Relaxed structures from a DFT study of Sc on Zn's site at the intrinsic stacking fault on (111) in ZnTe (F-43m)

They can include metastable forms and reference structures, such as a clean host or a free molecule. Learned potentials proposed many of the starting structures, and made any amorphous part.

A guest at one site (ScTe96Zn95, charge +1), relaxed in r2SCAN:
192
Lattice="12.9704 -7.4884 0 0 14.9769 0 0 0 28.2747" pbc="T T T"
Te 6.484 -3.744 2.625
Te 10.81 -3.745 2.627
Te 0 0 2.627
Te 4.323 0 2.627
Te 8.646 0 2.625
Te 2.162 3.744 2.627
Te 6.484 3.744 2.627
Te 10.809 3.744 2.625
Te 0 7.488 2.625
Te 4.324 7.488 2.625
Te 8.648 7.489 2.625
Te 2.162 11.234 2.627
Zn 8.646 -4.992 3.498
Zn 2.162 -1.247 3.501
Zn 6.486 -1.248 3.499
Zn 10.808 -1.248 3.498
Zn 0.001 2.496 3.501
Zn 4.323 2.496 3.501
Zn 8.648 2.497 3.498
Zn 2.162 6.241 3.499
Zn 6.486 6.241 3.498
Zn 10.809 6.24 3.499
Zn 0 9.983 3.498
Zn 4.323 9.984 3.498
Te 8.644 -4.99 6.149
Te 10.805 -1.247 6.149
Te 8.65 2.498 6.149
Te 6.489 6.242 6.149
Te 0 9.981 6.149
Te 4.323 9.981 6.149
Te 2.162 -1.248 6.155
Te 6.485 -1.248 6.152
Te 0 2.496 6.155
Te 4.323 2.496 6.155
Te 2.162 6.241 6.152
Te 10.808 6.24 6.152
Zn 8.647 -2.496 7.026
Zn 12.967 -2.492 7.015
Zn 2.162 1.248 7.022
Zn 6.49 1.249 7.015
Zn 10.809 1.248 7.024
Zn 4.327 4.996 7.015
Zn 8.647 4.992 7.026
Zn 12.969 4.987 7.015
Zn 2.162 8.736 7.026
Zn 6.485 8.736 7.024
Zn 10.804 8.738 7.015
Zn 4.325 12.476 7.015
Te 8.645 -2.495 9.681
Te 12.956 -2.487 9.672
Te 2.162 1.248 9.693
Te 10.809 1.248 9.678
Te 6.5 1.255 9.672
Te 4.337 5.002 9.672
Te 8.649 4.993 9.681
Te 2.162 8.734 9.681
Te 6.485 8.736 9.678
Te 10.793 8.744 9.672
Te -0.001 12.464 9.672
Te 4.325 12.464 9.672
Zn 4.349 -0.015 10.494
Zn 2.162 3.774 10.494
Zn 12.945 7.474 10.494
Zn 10.803 -3.741 10.563
Zn 8.654 -0.002 10.564
Zn 12.969 0.007 10.564
Zn 6.491 3.747 10.563
Zn 10.803 3.739 10.564
Zn 4.325 7.496 10.564
Zn 8.64 7.486 10.564
Zn 2.162 11.226 10.563
Zn 6.491 11.227 10.564
Te 10.802 -3.741 13.227
Te 4.448 -0.072 13.189
Te 8.669 -0.008 13.227
Te 12.966 0.023 13.227
Te 6.491 3.748 13.227
Te 10.791 3.729 13.227
Te 2.162 3.889 13.189
Te 12.845 7.416 13.189
Te 4.327 7.512 13.227
Te 8.625 7.48 13.227
Te 2.162 11.225 13.227
Te 6.503 11.217 13.227
Zn 8.643 -2.494 14.141
Sc 2.161 1.248 14.076
Zn 10.808 1.248 14.142
Zn 8.651 4.995 14.141
Zn 2.162 8.732 14.141
Zn 6.485 8.736 14.142
Zn 12.907 -2.44 14.155
Zn 6.566 1.275 14.155
Zn 12.953 4.909 14.155
Zn 4.387 5.049 14.155
Zn 10.728 8.763 14.155
Zn 4.34 12.397 14.155
Te 8.646 -2.495 16.788
Te 12.961 -2.488 16.793
Te 10.809 1.248 16.789
Te 6.497 1.252 16.793
Te 4.333 5.001 16.793
Te 8.648 4.993 16.788
Te 12.968 4.98 16.793
Te 2.162 8.735 16.788
Te 6.485 8.736 16.789
Te 10.797 8.74 16.793
Te 4.326 12.469 16.793
Te 2.162 1.248 16.869
Zn 6.495 -3.751 17.69
Zn 10.8 -3.739 17.692
Zn 4.378 -0.031 17.709
Zn 8.658 -0.005 17.69
Zn 6.494 3.749 17.692
Zn 10.799 3.737 17.69
Zn 2.162 3.807 17.709
Zn -0.001 7.501 17.69
Zn 4.325 7.501 17.69
Zn 8.636 7.483 17.69
Zn 12.916 7.457 17.709
Zn 2.162 11.223 17.692
Te 6.486 -3.745 20.325
Te 10.806 -3.743 20.325
Te 4.328 -0.003 20.334
Te 8.648 0 20.325
Te 2.162 3.75 20.334
Te 6.488 3.746 20.325
Te 10.808 3.743 20.325
Te 0 7.49 20.325
Te 4.324 7.49 20.325
Te 8.646 7.488 20.325
Te 12.966 7.486 20.334
Te 2.162 11.23 20.325
Zn 12.965 -4.989 21.211
Zn 6.494 -1.253 21.216
Zn 10.81 -1.246 21.212
Zn 4.33 2.5 21.211
Zn 8.648 2.495 21.213
Zn 12.969 2.496 21.213
Zn 6.485 6.242 21.212
Zn 10.8 6.235 21.216
Zn 2.162 6.251 21.216
Zn 4.326 9.984 21.213
Zn 8.646 9.983 21.213
Zn 2.162 13.722 21.211
Te 2.162 -1.248 23.849
Te 0 2.496 23.849
Te 4.324 2.496 23.849
Te 8.647 -4.993 23.851
Te 6.487 -1.249 23.854
Te 10.809 -1.248 23.851
Te 8.647 2.496 23.851
Te 2.162 6.242 23.854
Te 6.485 6.24 23.851
Te 10.808 6.24 23.854
Te 0 9.985 23.851
Te 4.324 9.985 23.851
Zn 10.808 -6.24 24.733
Zn 4.324 -2.497 24.733
Zn 8.649 -2.497 24.734
Zn 2.162 1.248 24.732
Zn 6.486 1.248 24.733
Zn 10.809 1.248 24.733
Zn 0 4.993 24.733
Zn 4.324 4.993 24.733
Zn 8.645 4.991 24.734
Zn 2.162 8.738 24.734
Zn 6.485 8.737 24.733
Zn 0 12.48 24.733
Te 10.809 -6.24 27.376
Te 4.323 -2.496 27.376
Te 8.648 -2.497 27.377
Te 2.162 1.248 27.375
Te 6.485 1.248 27.376
Te 10.809 1.248 27.376
Te 0 4.992 27.376
Te 4.323 4.992 27.376
Te 8.646 4.992 27.377
Te 2.162 8.737 27.377
Te 6.485 8.736 27.376
Te 0 12.481 27.376
Zn 6.485 -3.744 28.252
Zn 10.81 -3.745 28.254
Zn 0 0 28.253
Zn 4.323 0 28.253
Zn 8.647 0 28.253
Zn 2.162 3.744 28.253
Zn 6.485 3.744 28.254
Zn 10.809 3.744 28.253
Zn 0 7.488 28.252
Zn 4.324 7.488 28.253
Zn 8.647 7.489 28.253
Zn 2.162 11.233 28.254

A guest at one site (ScTe96Zn95, charge +1), relaxed in r2SCAN:
192
Lattice="12.9704 -7.4884 0 0 14.9769 0 0 0 28.2747" pbc="T T T"
Te 6.481 -3.742 2.618
Te 10.808 -3.743 2.62
Te 0 0 2.621
Te 4.325 0 2.619
Te 8.647 0 2.623
Te 2.163 3.745 2.62
Te 6.49 3.747 2.618
Te 10.809 3.742 2.62
Te 0 7.483 2.618
Te 4.324 7.488 2.623
Te 8.646 7.489 2.619
Te 2.162 11.231 2.62
Zn 8.642 -4.99 3.481
Zn 2.164 -1.249 3.484
Zn 6.486 -1.248 3.495
Zn 10.808 -1.248 3.495
Zn 0 2.499 3.484
Zn 4.329 2.499 3.481
Zn 8.647 2.495 3.495
Zn 2.163 6.241 3.495
Zn 6.485 6.241 3.495
Zn 10.807 6.239 3.484
Zn 0 9.979 3.481
Zn 4.324 9.984 3.495
Te 8.631 -4.983 6.136
Te 2.171 -1.253 6.144
Te 0 2.506 6.144
Te 4.34 2.506 6.136
Te 10.8 6.235 6.144
Te 0 9.965 6.136
Te 6.486 -1.248 6.15
Te 10.809 -1.248 6.151
Te 8.647 2.495 6.15
Te 2.163 6.241 6.15
Te 6.485 6.241 6.15
Te 4.324 9.984 6.15
Zn 10.795 -6.232 6.953
Zn 4.335 -2.503 7.029
Zn 8.649 -2.491 7.029
Zn 6.49 1.244 7.029
Zn 10.803 1.247 7.028
Zn 2.177 1.256 6.952
Zn 0.001 5.005 7.028
Zn 4.323 4.998 7.028
Zn 8.637 4.986 7.028
Zn 2.168 8.735 7.029
Zn 6.481 8.732 7.028
Zn 0.001 12.464 6.951
Te 10.702 -6.179 9.643
Te 2.27 1.311 9.642
Te 0 12.357 9.642
Te 4.331 -2.5 9.684
Te 8.631 -2.484 9.682
Te 10.806 1.228 9.682
Te 6.504 1.256 9.682
Te 0 5 9.684
Te 4.34 5.005 9.682
Te 8.641 4.988 9.684
Te 2.165 8.717 9.682
Te 6.467 8.744 9.682
Zn 6.489 -3.746 10.593
Zn 10.793 -3.669 10.603
Sc 0.001 0 10.585
Zn 4.398 -0.025 10.602
Zn 8.647 0 10.591
Zn 6.482 3.743 10.593
Zn 10.751 3.692 10.603
Zn 2.178 3.821 10.603
Zn 0.001 7.493 10.593
Zn 4.324 7.488 10.591
Zn 8.573 7.464 10.603
Zn 2.219 11.182 10.602
Te 6.486 -3.745 13.241
Te 10.806 -3.733 13.245
Te 4.335 -0.003 13.245
Te 8.647 0 13.239
Te 6.485 3.743 13.241
Te 10.801 3.736 13.245
Te 2.165 3.755 13.245
Te 0 7.49 13.241
Te 4.324 7.488 13.239
Te 8.636 7.485 13.245
Te 2.171 11.225 13.245
Te 0.001 0 13.364
Zn 8.638 -2.489 14.147
Zn 10.807 1.236 14.147
Zn 6.497 1.252 14.147
Zn 4.333 4.999 14.146
Zn 2.164 8.725 14.147
Zn 6.475 8.741 14.147
Zn 10.747 -6.204 14.178
Zn 4.331 -2.501 14.151
Zn 2.226 1.285 14.18
Zn 0 5.001 14.151
Zn 8.639 4.988 14.151
Zn 0.001 12.407 14.179
Te 10.8 -6.236 16.809
Te 4.324 -2.496 16.793
Te 8.645 -2.494 16.791
Te 6.488 1.249 16.791
Te 10.809 1.245 16.791
Te 2.17 1.253 16.81
Te 0 4.993 16.793
Te 4.326 4.994 16.791
Te 8.647 4.992 16.793
Te 2.162 8.734 16.791
Te 6.483 8.737 16.791
Te 0 12.471 16.81
Zn 6.486 -3.745 17.683
Zn 10.806 -3.733 17.689
Zn 0 0 17.681
Zn 4.335 -0.003 17.689
Zn 8.647 0 17.683
Zn 6.485 3.744 17.683
Zn 10.801 3.736 17.689
Zn 2.165 3.756 17.689
Zn 0.001 7.489 17.683
Zn 4.324 7.488 17.683
Zn 8.636 7.485 17.689
Zn 2.17 11.224 17.689
Te 6.485 -3.744 20.321
Te 10.808 -3.742 20.324
Te 0 0 20.318
Te 4.326 -0.001 20.324
Te 8.647 0 20.321
Te 2.163 3.746 20.324
Te 6.485 3.744 20.321
Te 10.807 3.742 20.324
Te 0 7.488 20.321
Te 4.324 7.488 20.321
Te 8.645 7.488 20.324
Te 2.163 11.231 20.324
Zn 8.646 -4.992 21.204
Zn 2.163 -1.249 21.202
Zn 6.488 -1.249 21.204
Zn 10.809 -1.246 21.204
Zn 0 2.497 21.202
Zn 4.325 2.497 21.204
Zn 8.645 2.495 21.204
Zn 2.162 6.243 21.204
Zn 6.483 6.239 21.204
Zn 10.808 6.24 21.202
Zn 0 9.983 21.204
Zn 4.326 9.983 21.204
Te 8.647 -4.992 23.846
Te 2.161 -1.248 23.844
Te 6.486 -1.248 23.846
Te 10.809 -1.248 23.846
Te 0 2.495 23.844
Te 4.324 2.496 23.846
Te 8.647 2.496 23.846
Te 2.162 6.241 23.846
Te 6.485 6.24 23.846
Te 10.809 6.241 23.844
Te 0 9.984 23.846
Te 4.324 9.984 23.846
Zn 10.809 -6.24 24.722
Zn 4.323 -2.496 24.722
Zn 8.647 -2.496 24.724
Zn 2.162 1.248 24.722
Zn 6.485 1.248 24.724
Zn 10.809 1.248 24.724
Zn 0 4.992 24.722
Zn 4.324 4.992 24.724
Zn 8.648 4.992 24.722
Zn 2.162 8.737 24.724
Zn 6.485 8.736 24.724
Zn 0 12.481 24.722
Te 10.809 -6.241 27.37
Te 4.323 -2.496 27.368
Te 8.647 -2.496 27.371
Te 2.162 1.248 27.37
Te 6.486 1.248 27.371
Te 10.809 1.247 27.371
Te 0 4.991 27.368
Te 4.324 4.993 27.371
Te 8.648 4.993 27.368
Te 2.162 8.736 27.371
Te 6.485 8.737 27.371
Te 0 12.481 27.37
Zn 6.484 -3.743 28.242
Zn 10.809 -3.744 28.242
Zn 0 0 28.242
Zn 4.324 0 28.242
Zn 8.647 0 28.246
Zn 2.162 3.744 28.242
Zn 6.487 3.745 28.242
Zn 10.809 3.744 28.242
Zn 0 7.486 28.242
Zn 4.324 7.488 28.246
Zn 8.647 7.488 28.242
Zn 2.162 11.232 28.242

A guest at one site (ScTe96Zn95, charge +1), relaxed in r2SCAN:
192
Lattice="12.9704 -7.4884 0 0 14.9769 0 0 0 28.2747" pbc="T T T"
Te 6.486 -3.745 2.632
Te 10.809 -3.745 2.632
Te 0 0 2.63
Te 4.323 0 2.631
Te 8.647 0 2.63
Te 2.162 3.743 2.631
Te 6.485 3.744 2.632
Te 10.809 3.745 2.631
Te 0 7.489 2.632
Te 4.324 7.488 2.63
Te 8.648 7.488 2.632
Te 2.162 11.233 2.631
Zn 8.648 -4.993 3.51
Zn 2.162 -1.248 3.509
Zn 6.486 -1.248 3.507
Zn 10.809 -1.248 3.508
Zn 0 2.495 3.509
Zn 4.323 2.496 3.51
Zn 8.647 2.496 3.507
Zn 2.162 6.24 3.507
Zn 6.486 6.24 3.507
Zn 10.81 6.241 3.509
Zn 0 9.985 3.51
Zn 4.324 9.984 3.508
Te 8.648 -4.993 6.158
Te 2.162 -1.248 6.158
Te 6.486 -1.248 6.155
Te 10.808 -1.248 6.155
Te 0 2.496 6.158
Te 4.323 2.495 6.158
Te 8.648 2.496 6.155
Te 2.163 6.24 6.155
Te 6.485 6.241 6.155
Te 10.809 6.24 6.158
Te 0 9.986 6.158
Te 4.323 9.984 6.155
Zn 10.81 -6.241 7.032
Zn 4.325 -2.497 7.027
Zn 8.647 -2.496 7.029
Zn 2.161 1.247 7.032
Zn 6.486 1.248 7.029
Zn 10.809 1.247 7.029
Zn 0.001 4.993 7.027
Zn 4.325 4.993 7.029
Zn 8.646 4.992 7.027
Zn 2.162 8.736 7.029
Zn 6.485 8.737 7.029
Zn 0.001 12.481 7.032
Te 10.809 -6.24 9.686
Te 4.327 -2.498 9.678
Te 8.645 -2.495 9.68
Te 2.163 1.248 9.686
Te 6.488 1.249 9.68
Te 10.809 1.246 9.68
Te 0 4.995 9.678
Te 4.326 4.993 9.68
Te 8.645 4.991 9.678
Te 2.162 8.734 9.68
Te 6.483 8.737 9.68
Te 0 12.48 9.686
Zn 6.487 -3.745 10.56
Zn 10.809 -3.739 10.55
Zn 0.001 0 10.557
Zn 4.329 -0.002 10.55
Zn 8.647 0 10.559
Zn 2.163 3.75 10.55
Zn 6.484 3.743 10.56
Zn 10.805 3.741 10.55
Zn 0.001 7.49 10.56
Zn 4.324 7.488 10.559
Zn 8.642 7.486 10.55
Zn 2.167 11.229 10.55
Te 6.488 -3.746 13.225
Te 10.808 -3.727 13.217
Te 0 0 13.239
Te 4.339 -0.008 13.217
Te 8.647 0 13.223
Te 6.483 3.742 13.225
Te 10.794 3.735 13.217
Te 2.163 3.761 13.217
Te 0 7.491 13.225
Te 4.324 7.488 13.223
Te 8.632 7.48 13.217
Te 2.177 11.223 13.217
Zn 10.783 -6.226 14.044
Zn 2.188 1.263 14.044
Zn 0 12.45 14.044
Zn 4.33 -2.5 14.111
Zn 8.642 -2.491 14.113
Zn 6.492 1.25 14.113
Zn 10.807 1.241 14.113
Zn 0 4.999 14.111
Zn 4.329 4.997 14.113
Zn 8.641 4.988 14.111
Zn 2.164 8.729 14.113
Zn 6.478 8.738 14.114
Te 10.681 -6.166 16.736
Te 2.291 1.322 16.736
Te 0 12.332 16.736
Te 4.332 -2.501 16.773
Te 8.63 -2.481 16.774
Te 10.804 1.225 16.774
Te 6.507 1.255 16.774
Te 0 5.001 16.773
Te 4.341 5.007 16.774
Te 8.639 4.987 16.773
Te 2.167 8.714 16.774
Te 6.464 8.744 16.775
Sc 0 0 17.606
Zn 6.491 -3.747 17.683
Zn 10.794 -3.659 17.697
Zn 4.405 -0.03 17.697
Zn 8.647 0 17.685
Zn 6.48 3.741 17.683
Zn 10.742 3.689 17.697
Zn 2.177 3.83 17.697
Zn 0 7.495 17.683
Zn 4.324 7.488 17.685
Zn 8.566 7.458 17.697
Zn 2.229 11.177 17.697
Te 6.483 -3.743 20.321
Te 10.801 -3.737 20.327
Te 4.335 0.003 20.327
Te 8.647 0 20.323
Te 6.488 3.745 20.321
Te 10.806 3.733 20.327
Te 2.17 3.752 20.327
Te 0 7.486 20.321
Te 4.324 7.488 20.323
Te 8.637 7.492 20.327
Te 2.165 11.222 20.327
Te 0 0 20.401
Zn 8.637 -4.987 21.218
Zn 2.215 -1.279 21.239
Zn 6.496 -1.253 21.22
Zn 10.808 -1.237 21.22
Zn 4.334 2.502 21.218
Zn 8.638 2.489 21.22
Zn 0 2.557 21.239
Zn 6.475 6.236 21.22
Zn 10.756 6.21 21.239
Zn 2.163 6.252 21.22
Zn 0 9.973 21.218
Zn 4.333 9.978 21.22
Te 8.645 -4.991 23.853
Te 2.167 -1.251 23.865
Te 6.487 -1.249 23.856
Te 10.809 -1.247 23.856
Te 0 2.501 23.865
Te 4.326 2.497 23.853
Te 8.646 2.495 23.856
Te 2.162 6.242 23.856
Te 6.484 6.24 23.856
Te 10.805 6.238 23.865
Te 0 9.982 23.853
Te 4.325 9.983 23.856
Zn 10.803 -6.237 24.741
Zn 4.333 -2.501 24.747
Zn 8.648 -2.495 24.743
Zn 6.486 1.247 24.742
Zn 10.808 1.248 24.743
Zn 2.168 1.251 24.741
Zn 0 5.002 24.747
Zn 4.323 4.993 24.743
Zn 8.639 4.987 24.747
Zn 2.163 8.737 24.743
Zn 6.485 8.735 24.743
Zn 0 12.474 24.741
Te 10.809 -6.24 27.38
Te 4.325 -2.497 27.384
Te 8.648 -2.497 27.381
Te 2.162 1.248 27.38
Te 6.485 1.248 27.381
Te 10.809 1.248 27.381
Te 0 4.993 27.384
Te 4.323 4.992 27.381
Te 8.646 4.992 27.384
Te 2.162 8.737 27.381
Te 6.486 8.736 27.381
Te 0 12.48 27.38
Zn 6.487 -3.745 28.264
Zn 10.809 -3.744 28.263
Zn 0 0 28.262
Zn 4.324 0 28.263
Zn 8.647 0 28.262
Zn 2.163 3.744 28.263
Zn 6.484 3.743 28.264
Zn 10.809 3.744 28.263
Zn 0 7.49 28.264
Zn 4.324 7.488 28.262
Zn 8.647 7.489 28.263
Zn 2.162 11.232 28.263

A guest at one site (ScTe96Zn95, charge +1), relaxed in r2SCAN:
192
Lattice="12.9704 -7.4884 0 0 14.9769 0 0 0 28.2747" pbc="T T T"
Zn 6.495 -3.751 0.003
Zn 10.8 -3.739 0.004
Zn 4.387 -0.036 0.037
Zn 8.658 -0.004 0.003
Zn 6.495 3.749 0.004
Zn 10.8 3.737 0.003
Zn 2.162 3.818 0.038
Zn -0.001 7.499 0.003
Zn 4.325 7.499 0.003
Zn 8.637 7.484 0.004
Zn 12.908 7.452 0.038
Zn 2.162 11.222 0.004
Te 6.487 -3.746 2.64
Te 10.807 -3.743 2.639
Te 8.649 -0.001 2.64
Te 6.488 3.745 2.639
Te 10.807 3.743 2.64
Te 0 7.491 2.64
Te 4.324 7.491 2.64
Te 8.645 7.488 2.64
Te 2.162 11.23 2.639
Te 4.332 -0.005 2.66
Te 2.162 3.754 2.661
Te 12.963 7.484 2.661
Zn 12.964 -4.988 3.53
Zn 6.499 -1.255 3.536
Zn 10.811 -1.246 3.527
Zn 4.331 2.5 3.53
Zn 8.648 2.494 3.527
Zn 12.969 2.497 3.527
Zn 6.484 6.242 3.527
Zn 10.796 6.233 3.536
Zn 2.162 6.255 3.536
Zn 4.326 9.985 3.527
Zn 8.647 9.983 3.527
Zn 2.162 13.72 3.53
Te 8.648 -4.993 6.166
Te 2.162 -1.249 6.168
Te 6.488 -1.25 6.172
Te 10.81 -1.248 6.166
Te 0 2.496 6.168
Te 4.325 2.497 6.168
Te 8.647 2.496 6.166
Te 2.162 6.244 6.172
Te 6.485 6.24 6.166
Te 10.806 6.239 6.172
Te 0 9.985 6.166
Te 4.324 9.985 6.166
Zn 10.808 -6.24 7.049
Zn 4.325 -2.497 7.049
Zn 2.162 1.248 7.048
Zn 6.487 1.248 7.049
Zn 10.809 1.248 7.047
Zn 0 4.994 7.049
Zn 4.325 4.994 7.049
Zn 6.486 8.737 7.047
Zn 0 12.48 7.049
Zn 8.651 -2.498 7.05
Zn 8.644 4.991 7.05
Zn 2.162 8.74 7.05
Te 10.809 -6.24 9.691
Te 4.324 -2.496 9.691
Te 8.648 -2.497 9.692
Te 2.162 1.248 9.69
Te 6.486 1.248 9.691
Te 10.809 1.248 9.689
Te 0 4.992 9.691
Te 4.324 4.992 9.691
Te 8.647 4.992 9.692
Te 2.162 8.738 9.692
Te 6.486 8.737 9.689
Te 0.001 12.481 9.691
Zn 6.486 -3.745 10.572
Zn 10.81 -3.744 10.574
Zn 0.001 0 10.573
Zn 4.324 0 10.573
Zn 8.648 0 10.573
Zn 2.162 3.744 10.573
Zn 6.485 3.744 10.574
Zn 10.809 3.744 10.572
Zn 0 7.489 10.572
Zn 4.325 7.489 10.572
Zn 8.647 7.489 10.573
Zn 2.162 11.233 10.574
Te 6.485 -3.745 13.228
Te 10.809 -3.744 13.23
Te 0 0 13.23
Te 4.324 0 13.23
Te 8.648 0.001 13.229
Te 2.162 3.744 13.23
Te 6.486 3.744 13.23
Te 10.809 3.743 13.229
Te 0 7.488 13.228
Te 4.325 7.488 13.228
Te 8.647 7.489 13.229
Te 2.162 11.232 13.23
Zn 10.809 -6.241 14.111
Zn 4.324 -2.497 14.112
Zn 8.646 -2.495 14.11
Zn 2.162 1.248 14.112
Zn 6.486 1.248 14.111
Zn 10.809 1.248 14.114
Zn 0 4.993 14.112
Zn 4.324 4.993 14.111
Zn 8.649 4.993 14.11
Zn 2.162 8.735 14.11
Zn 6.485 8.736 14.114
Zn 0 12.48 14.111
Te 10.807 -6.24 16.771
Te 4.325 -2.498 16.771
Te 8.643 -2.494 16.769
Te 2.162 1.248 16.773
Te 6.488 1.248 16.771
Te 10.809 1.248 16.774
Te -0.001 4.994 16.771
Te 4.325 4.994 16.771
Te 8.652 4.995 16.769
Te 2.162 8.731 16.769
Te 6.486 8.737 16.774
Te 0 12.479 16.771
Zn 10.804 -3.741 17.637
Zn 4.326 -0.001 17.639
Zn 8.649 0 17.65
Zn 2.162 3.747 17.64
Zn 6.491 3.747 17.637
Zn 10.809 3.743 17.65
Zn 0 7.489 17.65
Zn 4.325 7.489 17.65
Zn 8.646 7.489 17.65
Zn 12.969 7.487 17.639
Zn 2.162 11.227 17.636
Zn 6.486 -3.745 17.65
Te 6.486 -3.746 20.304
Te 10.793 -3.735 20.29
Te 4.333 -0.005 20.298
Te 8.649 0 20.304
Te 10.808 3.743 20.304
Te 2.162 3.754 20.298
Te 6.502 3.753 20.29
Te 0 7.49 20.304
Te 4.325 7.49 20.304
Te 8.646 7.488 20.304
Te 12.962 7.483 20.298
Te 2.162 11.214 20.29
Zn 12.956 -4.984 21.106
Zn 4.338 2.504 21.107
Zn 2.162 13.712 21.107
Zn 6.497 -1.255 21.18
Zn 10.811 -1.243 21.182
Zn 8.651 2.491 21.182
Zn 12.965 2.495 21.182
Zn 6.483 6.246 21.182
Zn 10.797 6.233 21.18
Zn 2.162 6.254 21.18
Zn 4.33 9.984 21.182
Zn 8.644 9.98 21.182
Te 12.862 -4.93 23.797
Te 6.494 -1.253 23.836
Te 10.795 -1.236 23.836
Te 8.665 2.502 23.836
Te 12.967 2.478 23.836
Te 4.432 2.559 23.797
Te 10.8 6.235 23.836
Te 2.162 6.25 23.836
Te 6.5 6.252 23.836
Te 4.327 9.966 23.836
Te 8.629 9.991 23.836
Te 2.162 13.602 23.797
Zn 8.653 -2.5 24.741
Sc 2.162 1.247 24.731
Zn 10.809 1.248 24.74
Zn 8.641 4.988 24.741
Zn 2.162 8.743 24.741
Zn 6.485 8.736 24.741
Zn 12.959 -2.419 24.751
Zn 6.559 1.22 24.752
Zn 12.909 4.942 24.752
Zn 4.336 5.071 24.752
Zn 10.735 8.708 24.752
Zn 4.385 12.431 24.752
Te 8.646 -2.495 27.38
Te 12.963 -2.489 27.386
Te 10.809 1.248 27.38
Te 6.496 1.251 27.386
Te 4.332 4.999 27.386
Te 8.649 4.993 27.38
Te 12.968 4.982 27.386
Te 2.162 8.735 27.38
Te 6.486 8.736 27.381
Te 10.799 8.74 27.386
Te 4.326 12.47 27.386
Te 2.162 1.248 27.513
